Relaxed crystal structures

Nb2Be2Al (P4/mbm), relaxed in r2SCAN:
{"group": "P4/mbm", "cell": {"a": 6.165, "c": 3.54}, "sites": [["Nb", "4h", 0.1772, 0.6772, 0.5], ["Al", "2a", 0, 0, 0], ["Be", "4g", 0.3819, 0.8819, 0]]}

Ti3ZnAl (I4mm), relaxed in r2SCAN:
{"group": "I4mm", "cell": {"a": 2.781, "c": 20.911}, "sites": [["Ti", "2a", 0, 0, 0], ["Al", "2a", 0, 0, 0.6005], ["Ti", "2a", 0, 0, 0.2027], ["Ti", "2a", 0, 0, 0.8091], ["Zn", "2a", 0, 0, 0.4058]]}

Sc7Zr8Al5 (P4/m), relaxed in r2SCAN:
{"group": "P4/m", "cell": {"a": 9.814, "c": 4.388}, "sites": [["Al", "1a", 0, 0, 0], ["Al", "4j", 0.3995, 0.7987, 0], ["Sc", "1c", 0.5, 0.5, 0], ["Sc", "4j", 0.2981, 0.1004, 0], ["Sc", "2f", 0, 0.5, 0.5], ["Zr", "4k", 0.1978, 0.9, 0.5], ["Zr", "4k", 0.5992, 0.6987, 0.5]]}

La7Th8Al5 (P4/m), relaxed in r2SCAN:
{"group": "P4/m", "cell": {"a": 11.031, "c": 4.882}, "sites": [["Al", "1a", 0, 0, 0], ["Al", "4j", 0.3971, 0.7957, 0], ["La", "1c", 0.5, 0.5, 0], ["La", "4j", 0.2999, 0.0981, 0], ["La", "2f", 0, 0.5, 0.5], ["Th", "4k", 0.1955, 0.8975, 0.5], ["Th", "4k", 0.6014, 0.6977, 0.5]]}

Mo2Al3B10 (P6/mmm), relaxed in PBEsol:
{"group": "P6/mmm", "cell": {"a": 2.975, "c": 16.649}, "sites": [["Al", "1a", 0, 0, 0], ["Mo", "2e", 0, 0, 0.2008], ["Al", "2e", 0, 0, 0.4014], ["B", "4h", "1/3", "2/3", 0.098], ["B", "4h", "1/3", "2/3", 0.3043], ["B", "2d", "1/3", "2/3", 0.5]]}

Mo2Al3B10 (C2/m), relaxed in r2SCAN:
{"group": "C2/m", "cell": {"a": 7.359, "b": 5.143, "c": 6.786, "beta": 95.3}, "sites": [["Al", "2a", 0, 0, 0], ["Al", "4i", 0.1937, 0, 0.3991], ["Mo", "4i", 0.4007, 0, 0.7984], ["B", "8j", 0.2063, 0.336, 0.8973], ["B", "8j", 0.3982, 0.334, 0.301], ["B", "4h", 0, 0.3321, 0.5]]}

Mo2Al3B10 (R-3m), relaxed in r2SCAN:
{"group": "R-3m", "cell": {"a": 2.982, "c": 50.854}, "sites": [["Al", "3a", 0, 0, 0], ["Al", "6c", 0, 0, 0.0644], ["Mo", "6c", 0, 0, 0.1296], ["B", "6c", 0, 0, 0.1727], ["B", "6c", 0, 0, 0.3654], ["B", "6c", 0, 0, 0.3013], ["B", "6c", 0, 0, 0.4294], ["B", "6c", 0, 0, 0.2372]]}

Zr3CdAl (Cmmm), relaxed in r2SCAN:
{"group": "Cmmm", "cell": {"a": 4.332, "b": 22.901, "c": 4.22}, "sites": [["Cd", "2a", 0, 0, 0], ["Cd", "2c", 0.5, 0, 0.5], ["Zr", "4i", 0, 0.3975, 0], ["Zr", "4j", 0, 0.1084, 0.5], ["Al", "4i", 0, 0.1989, 0], ["Zr", "4j", 0, 0.297, 0.5]]}

Zr3HgAl (Cmmm), relaxed in PBEsol:
{"group": "Cmmm", "cell": {"a": 4.342, "b": 22.017, "c": 4.225}, "sites": [["Hg", "2a", 0, 0, 0], ["Hg", "2c", 0.5, 0, 0.5], ["Zr", "4i", 0, 0.4001, 0], ["Zr", "4j", 0, 0.1044, 0.5], ["Al", "4i", 0, 0.1984, 0], ["Zr", "4j", 0, 0.2979, 0.5]]}

Ti3ZnAl (Cmmm), relaxed in r2SCAN:
{"group": "Cmmm", "cell": {"a": 4.019, "b": 20.114, "c": 3.975}, "sites": [["Zn", "2a", 0, 0, 0], ["Zn", "2c", 0.5, 0, 0.5], ["Ti", "4i", 0, 0.4047, 0], ["Ti", "4j", 0, 0.0999, 0.5], ["Al", "4i", 0, 0.1977, 0], ["Ti", "4j", 0, 0.3012, 0.5]]}

Zr3CdAl (Cmcm), relaxed in r2SCAN:
{"group": "Cmcm", "cell": {"a": 5.407, "b": 27.067, "c": 2.998}, "sites": [["Al", "4c", 0, 0.0395, 0.25], ["Zr", "4c", 0, 0.5525, 0.25], ["Zr", "4c", 0, 0.8695, 0.25], ["Zr", "4c", 0, 0.6636, 0.25], ["Cd", "4c", 0, 0.2317, 0.25]]}

Zr3CdAl (Cmcm), relaxed in r2SCAN:
{"group": "Cmcm", "cell": {"a": 4.219, "b": 22.778, "c": 4.356}, "sites": [["Al", "4c", 0, 0.0511, 0.25], ["Zr", "4c", 0, 0.4527, 0.25], ["Zr", "4c", 0, 0.8523, 0.25], ["Zr", "4c", 0, 0.6427, 0.25], ["Cd", "4c", 0, 0.2495, 0.25]]}

MgZr6CdAl2 (Cmmm), relaxed in r2SCAN:
{"group": "Cmmm", "cell": {"a": 4.323, "b": 23.279, "c": 4.193}, "sites": [["Mg", "2a", 0, 0, 0], ["Cd", "2c", 0.5, 0, 0.5], ["Zr", "4i", 0, 0.3957, 0], ["Zr", "4j", 0, 0.1103, 0.5], ["Al", "4i", 0, 0.1995, 0], ["Zr", "4j", 0, 0.2965, 0.5]]}
